Relaxed point defects in TaSb11Li4O32 (Fmmm)

Each is one defect in a periodic cell, named by the atoms that it adds and removes. Nearby atoms may have rearranged, and its site needn't be the most stable one. Unless it was free, the lattice is the bulk crystal's, which may come from another functional.

Li in place of one Ta atom (Li9O64Sb22Ta, charge -3, atomic moments summing to 0.8 μB), loosely relaxed in r2SCAN:
96
Lattice="6.7075 6.4919 0 -6.7075 6.4919 0 0 0 12.3368" pbc="T T T"
Li 0 0.007 0.005
Li -3.353 3.244 0
O -1.327 3.307 0.001
O 1.328 3.307 -0.001
O -4.561 6.49 0
O -2.042 6.491 0.001
Sb 0.001 6.49 0.001
O 2.043 6.49 -0.001
O 4.563 6.49 0.001
Li -3.353 9.736 0
O -1.327 9.676 0.001
O 1.328 9.677 -0.001
Sb 0.001 3.212 1.462
O 0.001 5.202 1.504
O 0.002 7.78 1.503
Sb 0.001 9.77 1.462
O 0.003 1.341 1.575
O -3.361 4.516 1.626
O 3.362 4.516 1.626
Sb -3.403 6.491 1.578
Sb 3.404 6.49 1.577
O -3.361 8.465 1.626
O 3.362 8.465 1.626
O 0.003 11.641 1.578
Li -0.001 0 2.958
Sb -3.353 3.244 3.103
O -1.288 3.298 3.134
O 1.289 3.299 3.134
O -4.673 6.49 3.098
O -2.06 6.491 3.073
Li 0.001 6.491 3.061
O 2.062 6.491 3.073
O 4.673 6.491 3.097
Sb -3.353 9.736 3.102
O -1.288 9.683 3.134
O 1.289 9.682 3.135
Sb -3.361 6.49 4.545
Sb 3.362 6.49 4.546
O -3.363 4.525 4.597
O 3.365 4.525 4.597
O -3.363 8.455 4.597
O 3.364 8.455 4.597
O 0.001 1.264 4.68
Sb 0.001 3.224 4.692
O 0 5.188 4.739
O 0.001 7.793 4.738
Sb 0 9.756 4.692
O 0 11.716 4.68
Li -3.353 3.244 6.168
O -1.309 3.22 6.168
O 1.31 3.22 6.168
O -4.627 6.49 6.168
O -2.097 6.491 6.168
Ta 0.001 6.49 6.168
O 2.097 6.49 6.168
O 4.629 6.49 6.169
Li -3.353 9.736 6.168
O -1.309 9.76 6.168
O 1.31 9.76 6.168
Sb 0.001 12.981 6.169
Sb 0.001 3.225 7.645
O 0.001 5.188 7.598
O 0.001 7.792 7.598
Sb 0.001 9.756 7.645
O 0.001 1.265 7.657
O -3.363 4.525 7.74
O 3.365 4.525 7.74
O -3.364 8.455 7.74
O 3.365 8.455 7.74
O 0.001 11.715 7.657
Sb -3.361 6.49 7.792
Sb 3.362 6.49 7.791
Sb -3.353 3.245 9.234
O -1.288 3.3 9.202
O 1.289 3.299 9.203
O -4.672 6.49 9.24
O 4.674 6.491 9.239
Sb -3.353 9.736 9.234
O -1.288 9.681 9.202
O 1.289 9.682 9.202
O -2.06 6.491 9.264
Li 0.001 6.491 9.276
O 2.062 6.491 9.264
Li 0 12.982 9.384
O -3.36 4.516 10.711
O 3.363 4.516 10.711
O -3.361 8.465 10.711
O 3.363 8.465 10.711
O -0.002 1.34 10.76
O 0 5.202 10.834
Sb -3.403 6.491 10.759
Sb 3.406 6.49 10.759
O 0 7.78 10.835
O -0.002 11.642 10.759
Sb 0 3.212 10.875
Sb 0 9.77 10.875

Li in place of one Sb atom (Li9O64Sb21Ta2, charge -4), loosely relaxed in r2SCAN:
96
Lattice="6.7075 6.4919 0 -6.7075 6.4919 0 0 0 12.3368" pbc="T T T"
Li -3.301 3.243 -0.001
Li 3.306 3.244 0.001
Sb 0.001 6.449 0.017
O -4.596 6.487 0
O 4.597 6.488 0.001
O -1.323 9.714 0.001
O 1.323 9.715 0
Ta 0.001 0.112 0.056
O 0.002 1.264 1.411
O 0.004 5.271 1.443
Li -0.001 3.319 1.476
O -0.001 7.809 1.501
Sb 0 9.741 1.473
O 0.001 11.664 1.474
O -3.409 4.528 1.622
O 3.41 4.528 1.622
Sb -3.332 6.486 1.608
Sb 3.332 6.486 1.609
O -3.285 8.448 1.626
O 3.286 8.448 1.625
Li 0.001 0.051 3.018
Li 0.002 6.403 3.006
Sb -3.269 3.242 3.105
Sb 3.27 3.243 3.105
O -2.035 6.446 3.106
O 2.036 6.447 3.107
O -4.66 6.532 3.078
O 4.663 6.532 3.077
O -1.284 9.744 3.114
O 1.284 9.743 3.114
O -1.326 3.236 3.197
O 1.326 3.235 3.197
Sb 3.364 6.49 4.549
Sb 0 3.205 4.631
O -3.421 4.535 4.603
O 3.422 4.536 4.603
Sb -3.361 6.49 4.55
O -3.283 8.442 4.605
O 3.285 8.443 4.606
O 0 1.23 4.689
O 0 7.797 4.739
Sb 0 9.754 4.682
O 0 11.715 4.685
O 0 5.187 4.754
Li -3.347 3.243 6.161
O -1.299 3.2 6.163
O 1.3 3.201 6.163
Li 3.348 3.243 6.162
O -4.627 6.496 6.177
O -2.097 6.477 6.174
Ta 0.001 6.473 6.157
O 2.099 6.476 6.174
O 4.628 6.497 6.177
O -1.304 9.767 6.172
O 1.304 9.767 6.172
Sb 0.001 12.977 6.176
Sb 0.001 3.217 7.643
O 0.001 5.188 7.603
O 0.001 7.787 7.613
Sb 0 9.741 7.647
O 0.002 1.244 7.668
O -3.375 4.525 7.745
O 3.377 4.525 7.746
O -3.332 8.454 7.743
O 3.33 8.453 7.742
O 0 11.708 7.666
Sb -3.357 6.49 7.78
Sb 3.357 6.49 7.781
Sb -3.308 3.242 9.24
O -1.278 3.242 9.21
O 1.279 3.243 9.21
Sb 3.309 3.243 9.241
O -4.669 6.521 9.238
O -2.045 6.462 9.235
O 2.046 6.459 9.236
O 4.671 6.524 9.238
O -1.282 9.712 9.222
O 1.283 9.714 9.222
Li 0 6.486 9.266
Li 0.001 12.973 9.31
O -3.428 4.533 10.7
O 3.433 4.533 10.7
Sb -3.363 6.489 10.721
Sb 3.365 6.489 10.72
O -3.298 8.446 10.701
O 3.296 8.446 10.701
O 0.002 1.27 10.849
O -0.003 5.263 10.788
O -0.001 11.656 10.843
O 0.001 7.774 10.858
Sb 0 9.747 10.877
Sb -0.001 3.277 11.073
O -1.434 3.266 12.244
O 1.435 3.272 12.241
O -2.109 6.511 12.313
O 2.111 6.511 12.312

Li in place of one Sb atom (Li9O64Sb21Ta2, charge -3, atomic moments summing to 0.8 μB), loosely relaxed in r2SCAN:
96
Lattice="6.7075 6.4919 0 -6.7075 6.4919 0 0 0 12.3368" pbc="T T T"
Li -3.328 3.256 0.009
Li 3.335 3.258 0.011
O -4.6 6.492 -0.001
O -1.317 9.702 0.003
O 1.319 9.703 0.003
Ta 0.001 0.097 0.077
O 0 1.273 1.404
O 0.006 5.192 1.361
Li -0.008 3.255 1.518
O 0.001 7.776 1.499
Sb 0.001 9.721 1.48
O 0.001 11.656 1.467
O -3.401 4.529 1.61
O 3.404 4.53 1.611
Sb -3.336 6.49 1.606
Sb 3.338 6.49 1.604
O -3.3 8.452 1.611
O 3.3 8.452 1.612
Li 0.001 0.055 3.029
Li 0.003 6.349 2.993
Sb -3.265 3.244 3.1
Sb 3.265 3.243 3.1
O -2.031 6.445 3.095
O 2.035 6.446 3.095
O -4.66 6.528 3.076
O 4.66 6.529 3.077
O -1.283 9.736 3.104
O 1.283 9.736 3.104
O -1.321 3.24 3.182
O 1.321 3.24 3.181
Sb 0 3.206 4.621
O -3.419 4.535 4.598
O 3.42 4.535 4.598
Sb -3.359 6.489 4.551
Sb 3.36 6.489 4.553
O -3.281 8.442 4.596
O 3.281 8.442 4.597
O 0.001 1.231 4.691
O 0 7.799 4.742
Sb 0 9.756 4.684
O 0 11.715 4.683
O 0 5.189 4.753
Li -3.347 3.244 6.161
O -1.3 3.203 6.16
O 1.3 3.203 6.159
Li 3.347 3.244 6.162
O -4.627 6.497 6.179
O -2.096 6.481 6.176
Ta 0.001 6.477 6.153
O 2.096 6.48 6.176
O 4.628 6.497 6.18
O -1.308 9.769 6.173
O 1.308 9.77 6.173
Sb 0 12.979 6.178
Sb 0.001 3.222 7.632
O 0 5.189 7.607
O 0.001 7.79 7.613
Sb 0 9.744 7.642
O 0.001 1.251 7.676
O 0 11.712 7.673
O -3.361 4.528 7.757
O 3.363 4.527 7.757
Sb -3.359 6.494 7.779
Sb 3.359 6.493 7.778
O -3.343 8.459 7.755
O 3.342 8.459 7.754
Sb -3.324 3.246 9.246
O -1.272 3.246 9.231
O 1.272 3.247 9.233
Sb 3.324 3.246 9.247
O -4.669 6.512 9.247
O -2.048 6.483 9.243
Li 0.001 6.49 9.244
O 2.05 6.482 9.243
O 4.67 6.513 9.247
O -1.28 9.718 9.234
O 1.281 9.72 9.234
Li 0 12.976 9.31
O -3.406 4.533 10.716
O 3.407 4.533 10.716
Sb -3.362 6.494 10.728
Sb 3.364 6.494 10.729
O -3.339 8.458 10.724
O 3.337 8.457 10.722
O 0.003 5.248 10.782
O 0.001 7.774 10.841
O 0.005 1.303 10.87
Sb 0 9.751 10.879
O -0.001 11.668 10.858
Sb -0.002 3.282 10.983
O -1.395 3.274 12.265
O 1.396 3.279 12.271
O -2.097 6.507 12.312
Sb 0.002 6.472 12.331
O 2.099 6.508 12.312
O 4.603 6.493 12.335

Ta in place of one O atom (Li8O63Sb22Ta3, charge +1), loosely relaxed in r2SCAN:
96
Lattice="6.7075 6.4919 0 -6.7075 6.4919 0 0 0 12.3368" pbc="T T T"
O -1.257 3.187 0.065
O 3.611 4.627 1.439
Sb -0.004 9.703 1.441
O -0.094 11.621 1.415
Sb 0.068 3.449 1.48
O -0.098 5.369 1.463
Sb -3.277 6.371 1.542
O 0.055 7.774 1.495
O 0.239 1.104 1.597
O -3.394 4.468 1.557
Sb 3.358 6.554 1.577
O 3.169 8.465 1.59
O -3.696 8.284 1.695
Li -0.277 12.556 3.039
Ta 1.449 1.766 3.086
O -1.422 3.251 3.08
Sb 3.402 3.623 3.088
O 2.092 6.237 3.089
O -4.674 6.328 3.099
O -2.055 6.476 3.08
Li 0.008 6.571 3.106
O 4.646 6.624 3.077
O -1.327 9.69 3.088
Sb 3.322 9.717 3.084
O 1.231 9.787 3.084
O -3.687 8.281 4.479
O 0.174 1.168 4.616
O -3.377 4.468 4.609
Sb -3.254 6.372 4.632
Sb 3.371 6.556 4.588
O 3.163 8.465 4.582
Sb 0.038 3.433 4.678
O 3.607 4.631 4.73
O -0.113 5.356 4.722
O 0.049 7.8 4.721
Sb 0.001 9.717 4.729
O -0.082 11.659 4.688
O -1.273 3.169 6.108
Li 3.328 3.268 6.227
O 1.324 3.353 6.234
O -4.617 6.384 6.201
O -2.074 6.549 6.221
O 2.12 6.481 6.205
O 4.672 6.628 6.17
O -1.332 9.68 6.185
Li 3.342 9.725 6.197
O 1.299 9.823 6.208
Sb 0.033 12.942 6.171
Ta 0.056 6.532 6.258
O 0.07 1.262 7.624
Sb 0.002 3.217 7.635
O -0.066 5.192 7.62
O 0.036 7.835 7.661
Sb -0.024 9.785 7.656
O -0.083 11.73 7.685
O -3.29 4.537 7.771
O 3.443 4.548 7.77
Sb -3.373 6.507 7.803
Sb 3.417 6.513 7.798
O -3.413 8.474 7.771
O 3.347 8.478 7.768
O -1.257 3.205 9.249
O 1.266 3.296 9.245
Li 0 6.478 9.243
O 2.069 6.469 9.233
O -2.042 6.553 9.243
Li 0.007 0.028 9.256
Sb -3.357 3.265 9.252
Sb 3.341 3.267 9.253
O -4.687 6.449 9.263
O 4.712 6.564 9.274
O -1.28 9.725 9.259
O 1.265 9.801 9.254
O -3.275 4.534 10.739
O 3.425 4.55 10.737
Sb -3.356 6.504 10.702
Sb 3.372 6.516 10.709
O -3.406 8.471 10.733
O 3.327 8.481 10.735
O -0.086 5.247 10.832
O 0.058 7.767 10.772
O 0.06 1.323 10.912
Sb 0.003 3.289 10.857
Sb -0.012 9.718 10.851
O -0.058 11.673 10.913
Li 3.338 3.266 12.276
O 1.334 3.389 12.255
O -4.608 6.398 12.295
Ta -6.691 6.491 12.303
O 2.089 6.482 12.308
O -2.065 6.557 12.3
Sb 0.022 6.558 12.278
O 4.641 6.634 12.326
O -1.328 9.586 12.314
O 1.302 9.731 12.302
Li 3.344 9.717 12.311

Ta in place of one O atom (Li8O63Sb22Ta3, charge +3), loosely relaxed in r2SCAN:
96
Lattice="6.7075 6.4919 0 -6.7075 6.4919 0 0 0 12.3368" pbc="T T T"
O -1.302 3.277 0.003
O 1.312 3.323 0.026
O -4.632 6.526 0.035
O -2.065 6.538 0.01
O 2.1 6.483 0.003
O 4.652 6.567 0.041
O -1.267 9.785 0.02
Sb -0.017 3.389 1.466
O -0.021 5.322 1.481
O 0.087 7.779 1.475
Sb 0.054 9.709 1.458
O 0.045 1.326 1.608
O -3.531 4.62 1.628
Sb -3.297 6.533 1.579
Sb 3.312 6.585 1.576
O -3.429 8.471 1.566
O 3.346 8.515 1.583
O 3.655 4.639 1.705
O -0.057 11.825 1.68
O -1.35 3.416 2.952
O 1.327 3.453 2.959
O -1.28 9.571 3.026
Li -1.636 11.382 3.043
Sb 3.265 3.212 3.068
Sb -3.344 3.303 3.078
O -2.072 6.543 3.096
Li 0.015 6.453 3.104
O 2.107 6.497 3.105
O 1.294 9.686 3.059
O -4.712 6.633 3.193
O 4.773 6.736 3.165
Ta 0.086 0.206 3.284
O -0.13 11.547 4.26
O 3.593 4.6 4.452
O -3.381 4.583 4.562
O -3.398 8.479 4.582
O 3.359 8.513 4.571
Sb -0.028 3.082 4.708
Sb -3.235 6.518 4.67
Sb 3.306 6.561 4.651
O 0.046 7.68 4.683
Sb 0.015 9.595 4.662
O -0.017 5.069 4.811
O -1.284 9.768 6.113
O 1.312 9.851 6.096
O -1.304 3.074 6.248
O 1.318 3.101 6.209
Li -3.336 3.276 6.211
Ta 0.03 6.415 6.205
O -4.509 6.494 6.228
O -2.016 6.526 6.221
O 2.082 6.464 6.198
O 4.579 6.526 6.205
Li -3.33 9.754 6.213
Sb 0.047 0.165 6.323
O 0.056 7.823 7.569
Sb 0.022 9.773 7.606
O -0.001 11.736 7.649
Sb 0.027 3.227 7.686
O 0.019 5.176 7.663
O -3.303 4.547 7.795
O 3.378 4.543 7.786
Sb -3.313 6.514 7.843
Sb 3.373 6.511 7.825
O -3.315 8.48 7.805
O 3.314 8.477 7.798
O 0.046 1.293 7.891
Li 0.03 6.531 9.239
O -1.238 9.777 9.249
Sb -3.336 3.271 9.278
O -1.251 3.267 9.303
O 1.297 3.292 9.308
Sb 3.378 3.273 9.28
O -4.654 6.503 9.297
O -1.994 6.526 9.285
O 2.048 6.484 9.272
O 4.7 6.53 9.291
O 1.277 9.808 9.251
Li 0.02 12.954 9.288
Sb -3.324 6.521 10.727
Sb 3.366 6.518 10.722
O -3.328 4.557 10.773
O 3.412 4.554 10.776
O 0 5.293 10.842
O 0.046 7.803 10.84
O -3.323 8.487 10.778
O 3.331 8.483 10.772
Sb 0.017 9.737 10.842
Sb 0.018 3.358 10.87
O -0.014 11.721 10.932
O 0.029 1.368 10.965
Ta 0.014 0.048 12.242
Li -3.349 3.297 12.318
Sb 0.018 6.545 12.317
Li -3.309 9.78 12.317
O 1.326 9.857 12.331

Ta in place of one O atom (Li8O63Sb22Ta3, charge +5), loosely relaxed in r2SCAN:
96
Lattice="6.7075 6.4919 0 -6.7075 6.4919 0 0 0 12.3368" pbc="T T T"
O -1.3 3.235 0.013
O 1.31 3.294 0.043
O -4.631 6.48 0.04
O -2.053 6.53 0.018
Sb 0.023 6.491 0.013
O 2.099 6.465 0.023
O 4.661 6.529 0.043
O -1.271 9.753 0.03
O 1.319 9.834 0.02
O 0.046 1.286 1.538
Sb -0.021 3.328 1.468
O 0.088 7.709 1.514
Sb 0.038 9.622 1.464
O -0.02 5.251 1.552
Sb -3.281 6.505 1.576
Sb 3.322 6.558 1.582
O -3.488 8.452 1.592
O 3.393 8.497 1.609
O -0.058 11.754 1.641
O -3.387 4.57 1.655
O 3.589 4.586 1.744
O -1.248 3.166 3.129
O 1.22 3.182 3.144
Sb -3.367 3.258 3.113
Li 4.981 4.857 3.117
Ta -6.604 6.532 3.058
Li 0.013 6.547 3.114
O 2.107 6.488 3.102
O -2.066 6.575 3.094
Sb -3.444 9.644 3.115
O -1.269 9.58 3.051
O 1.286 9.72 3.061
O -4.698 6.568 3.185
O 4.788 6.704 3.167
O -0.113 11.589 4.296
O 3.545 4.574 4.475
O -3.285 4.559 4.57
O -3.373 8.453 4.626
O 3.304 8.495 4.6
Sb -0.048 3.524 4.73
O -0.042 5.374 4.689
Sb -3.216 6.5 4.673
Sb 3.284 6.55 4.658
O 0.079 7.749 4.717
Sb 0.03 9.64 4.697
O -1.293 3.112 6.15
O 1.292 3.179 6.092
O -1.276 9.803 6.14
O 1.322 9.908 6.127
Sb 0.031 0.267 6.192
Li -3.38 3.274 6.222
O -4.543 6.481 6.184
O 2.078 6.474 6.221
O 4.593 6.53 6.174
O -2.022 6.55 6.245
Li -3.278 9.762 6.22
Ta 0.028 6.601 6.311
O 0.012 5.184 7.587
O 0.065 7.929 7.629
Sb 0.024 9.911 7.63
O -0.011 11.856 7.558
Sb 0.031 3.255 7.683
O 0.064 1.346 7.797
O -3.305 4.546 7.784
O 3.386 4.541 7.778
Sb -3.361 6.514 7.837
Sb 3.402 6.508 7.826
O -3.392 8.484 7.791
O 3.374 8.479 7.788
Li -6.69 6.487 9.204
Sb -3.333 3.272 9.275
O -1.241 3.281 9.283
O 1.29 3.315 9.29
O -4.672 6.484 9.307
O -2.004 6.543 9.254
Li 0.025 6.549 9.293
O 2.049 6.493 9.251
O 4.71 6.519 9.301
Sb -3.327 9.761 9.278
O -1.236 9.797 9.25
O 1.28 9.839 9.254
Sb -3.311 6.512 10.714
Sb 3.352 6.51 10.715
O -3.297 4.549 10.776
O 3.386 4.547 10.778
O -3.33 8.479 10.776
O 3.328 8.477 10.771
Sb 0.021 9.697 10.846
O 0.04 1.357 10.893
Sb 0.02 3.346 10.863
O -0.004 5.273 10.859
O 0.054 7.769 10.876
O -0.015 11.685 10.884
Ta 0.017 0.033 12.141
Li -3.347 3.281 12.324
Li 3.389 3.279 12.327

Ta in place of one O atom (Li8O63Sb22Ta3, charge +7), loosely relaxed in r2SCAN:
96
Lattice="6.7075 6.4919 0 -6.7075 6.4919 0 0 0 12.3368" pbc="T T T"
O 1.379 3.109 0.036
O -1.223 3.222 0.004
O 2.149 6.507 0.007
O 4.689 6.454 0.024
O -4.586 6.595 0.034
O -1.294 9.709 0
Sb -3.267 6.211 1.435
Sb 0.014 9.598 1.423
Sb 0.072 3.332 1.454
O -3.407 4.351 1.504
O 0.081 5.253 1.492
O 0.067 7.694 1.527
O 0.095 11.653 1.475
O 3.399 4.401 1.579
Sb 3.366 6.421 1.557
O -0.073 1.244 1.684
O 3.631 8.363 1.741
O -4.624 6.527 2.944
O -2.103 6.668 2.892
Ta 0.134 12.776 2.997
Li -1.612 1.6 3.129
O 1.37 3.208 3.063
O -1.195 3.364 3.07
O 4.78 6.272 3.087
O 2.167 6.431 3.095
Li 0.082 6.465 3.088
O -1.26 9.791 3.068
O 1.26 9.76 3.072
Sb 3.274 9.756 3.093
Sb 3.391 3.463 3.257
O -0.033 1.23 4.506
O -3.338 4.603 4.473
Sb -3.243 6.546 4.538
O 3.625 8.449 4.49
O -3.315 8.493 4.485
O -0.014 7.72 4.63
O 0.104 11.732 4.637
Sb 0.071 3.35 4.706
O 0.113 5.256 4.677
Sb 3.332 6.523 4.662
Sb 0.006 9.614 4.718
O 3.374 4.592 4.753
O 1.357 3.112 6.136
O -1.248 3.204 6.127
O -2.059 6.51 6.116
O 4.706 6.524 6.145
O -4.602 6.565 6.057
O 1.363 9.757 6.098
Sb 0.047 0.056 6.235
Li -3.274 3.278 6.216
Ta 0.044 6.507 6.223
O 2.135 6.601 6.204
O -1.267 9.847 6.151
Li -3.315 9.755 6.265
Sb 0.043 3.23 7.642
O 0.067 5.176 7.564
O 0.018 7.846 7.564
Sb 0.078 9.794 7.635
O 0.114 11.741 7.638
O 0.019 1.285 7.688
O -3.354 4.556 7.736
O 3.391 4.572 7.744
O -3.302 8.481 7.735
Sb -3.342 6.518 7.752
Sb 3.435 6.539 7.818
O 3.46 8.5 7.763
O 1.319 3.244 9.242
Li -6.652 6.487 9.197
O -4.644 6.539 9.237
O -1.976 6.496 9.168
Li 0.054 6.488 9.231
O 2.073 6.552 9.224
Sb -3.3 9.773 9.219
O -1.206 9.789 9.237
Sb -3.293 3.289 9.252
O -1.205 3.291 9.258
O 4.75 6.487 9.28
O 1.319 9.75 9.253
Sb -3.268 6.54 10.621
O 3.36 4.558 10.724
Sb 3.376 6.519 10.677
O -3.266 8.492 10.727
O 3.424 8.478 10.742
O 0.031 1.319 10.83
Sb 0.076 3.306 10.837
O -3.309 4.576 10.763
O 0.014 7.724 10.83
Sb 0.039 9.655 10.823
O 0.108 5.231 10.855
O 0.068 11.656 10.922
Ta 0.005 0.034 12.125
Li 3.396 3.351 12.178
O -2.025 6.526 12.306
Sb 0.084 6.49 12.316
Li 3.44 9.643 12.266
O 1.332 9.679 12.333

Ta in place of one O atom (Li8O63Sb22Ta3, charge +2, atomic moments summing to 0.8 μB), loosely relaxed in r2SCAN:
96
Lattice="6.7075 6.4919 0 -6.7075 6.4919 0 0 0 12.3368" pbc="T T T"
O -1.294 3.177 0.043
O 3.636 4.629 1.433
Sb -0.014 9.71 1.436
O -0.085 11.646 1.413
Sb -0.027 3.429 1.483
O -0.116 5.354 1.484
Sb -3.258 6.357 1.537
O 0.056 7.774 1.501
O 0.255 1.171 1.606
O -3.374 4.455 1.561
Sb 3.367 6.554 1.575
O 3.163 8.462 1.591
O -3.668 8.27 1.687
Li -0.282 12.57 3.035
Ta 1.52 1.742 3.083
O -1.444 3.233 3.085
Sb 3.433 3.65 3.089
O 2.105 6.221 3.088
O -4.665 6.31 3.095
O -2.047 6.471 3.081
Li 0.019 6.572 3.107
O 4.653 6.641 3.078
O -1.312 9.699 3.088
Sb 3.273 9.707 3.085
O 1.214 9.8 3.084
O -3.659 8.267 4.489
O 0.202 1.218 4.595
O -3.355 4.455 4.607
Sb -3.239 6.358 4.635
Sb 3.38 6.556 4.59
O 3.154 8.462 4.582
Sb -0.077 3.417 4.686
O 3.626 4.633 4.74
O -0.122 5.336 4.702
O 0.051 7.801 4.722
Sb -0.013 9.729 4.733
O -0.076 11.687 4.684
O -1.318 3.153 6.145
O 1.288 3.336 6.161
Li 3.323 3.272 6.227
O -4.613 6.384 6.193
Sb -6.667 6.457 6.175
O -2.067 6.54 6.22
O 2.124 6.478 6.198
O 4.682 6.641 6.167
O -1.334 9.687 6.187
Li 3.313 9.72 6.207
O 1.291 9.836 6.199
Ta 0.068 6.54 6.25
O 0.09 1.271 7.619
Sb 0.01 3.223 7.641
O -0.049 5.187 7.601
O 0.043 7.829 7.646
Sb -0.022 9.788 7.658
O -0.084 11.735 7.683
O -3.295 4.538 7.771
O 3.433 4.549 7.767
Sb -3.375 6.507 7.805
Sb 3.42 6.515 7.799
O -3.426 8.476 7.766
O 3.339 8.477 7.771
O 1.273 3.298 9.248
Li 0.005 6.473 9.245
O 2.07 6.467 9.231
O -2.04 6.56 9.24
Li 0.01 0.033 9.25
O -1.252 3.205 9.251
Sb -3.352 3.266 9.253
Sb 3.346 3.267 9.254
O -4.689 6.449 9.266
O 4.715 6.56 9.276
O -1.278 9.721 9.259
O 1.263 9.8 9.253
O -3.276 4.537 10.74
O 3.413 4.552 10.738
Sb -3.351 6.505 10.699
Sb 3.368 6.518 10.708
O -3.413 8.473 10.738
O 3.318 8.481 10.734
O -0.071 5.239 10.845
O 0.064 7.756 10.783
Sb -0.008 9.703 10.845
O 0.078 1.328 10.926
Sb 0.009 3.288 10.859
O -0.057 11.674 10.912
Li 3.334 3.273 12.276
O 1.304 3.384 12.322
O -4.602 6.394 12.303
Ta -6.683 6.471 12.282
O -2.055 6.549 12.301
Sb 0.033 6.55 12.292
O 2.093 6.475 12.317
O 4.652 6.638 12.325
O -1.328 9.597 12.309
O 1.296 9.744 12.306
Li 3.323 9.714 12.304

Ta in place of one O atom (Li8O63Sb22Ta3, charge +4, atomic moments summing to 0.8 μB), loosely relaxed in r2SCAN:
96
Lattice="6.7075 6.4919 0 -6.7075 6.4919 0 0 0 12.3368" pbc="T T T"
O -1.301 3.254 0.004
O 1.312 3.302 0.032
O -4.631 6.506 0.036
O -2.055 6.528 0.009
O 2.101 6.472 0.013
O 4.658 6.545 0.04
O -1.269 9.775 0.024
O 1.319 9.846 0.008
Sb -0.02 3.36 1.462
O -0.016 5.285 1.511
O 0.079 7.739 1.5
Sb 0.043 9.658 1.461
O 0.042 1.299 1.556
O -3.465 4.596 1.635
Sb -3.281 6.518 1.574
Sb 3.319 6.569 1.579
O -3.432 8.46 1.571
O 3.358 8.502 1.59
O 3.627 4.613 1.725
O -0.05 11.791 1.664
O -1.311 3.293 3.013
O 1.28 3.304 3.028
O -1.273 9.577 3.041
Ta 0.097 0.101 3.136
Sb 3.263 3.177 3.086
Sb -3.355 3.279 3.088
Li 5.013 4.869 3.109
O -2.065 6.549 3.095
Li 0.016 6.477 3.12
O 2.107 6.489 3.102
O 1.29 9.696 3.058
O -4.698 6.614 3.185
O 4.781 6.72 3.171
O -0.104 11.563 4.268
O 3.564 4.585 4.463
O -3.348 4.57 4.56
O -3.384 8.465 4.602
O 3.337 8.505 4.583
Sb -0.044 3.298 4.744
O -0.026 5.208 4.749
Sb -3.223 6.506 4.67
Sb 3.29 6.556 4.654
O 0.06 7.705 4.698
Sb 0.028 9.604 4.679
O -1.278 9.796 6.12
O 1.32 9.876 6.111
O -1.314 3.144 6.246
O 1.315 3.174 6.189
Li -3.36 3.278 6.219
O -4.53 6.492 6.202
O -2.023 6.53 6.235
O 2.082 6.47 6.214
O 4.584 6.529 6.191
Li -3.307 9.76 6.216
Sb 0.036 0.222 6.262
Ta 0.027 6.501 6.264
O 0.055 7.878 7.584
Sb 0.023 9.845 7.615
O -0.002 11.799 7.606
Sb 0.03 3.255 7.702
O 0.021 5.196 7.652
O 0.051 1.327 7.843
O -3.322 4.548 7.794
O 3.389 4.543 7.785
Sb -3.342 6.514 7.839
Sb 3.387 6.51 7.832
O -3.348 8.482 7.798
O 3.34 8.477 7.796
Li -6.688 6.475 9.24
O -1.236 9.787 9.247
Sb -3.338 3.27 9.278
O -1.248 3.278 9.301
O 1.297 3.303 9.307
O -4.665 6.501 9.304
O -2.002 6.53 9.268
Li 0.026 6.548 9.263
O 2.047 6.489 9.264
O 4.707 6.527 9.298
Sb -3.324 9.763 9.279
O 1.276 9.819 9.25
Sb -3.317 6.516 10.722
Sb 3.359 6.514 10.717
O -3.32 4.553 10.774
O 3.402 4.55 10.778
O -3.319 8.483 10.776
O 3.327 8.48 10.773
Sb 0.019 9.718 10.842
O 0.034 1.363 10.918
Sb 0.019 3.356 10.868
O 0.002 5.285 10.851
O 0.048 7.788 10.86
O -0.011 11.702 10.9
Ta 0.018 0.045 12.18
Li -3.35 3.287 12.318
Sb 0.022 6.518 12.334
Li -3.312 9.775 12.32
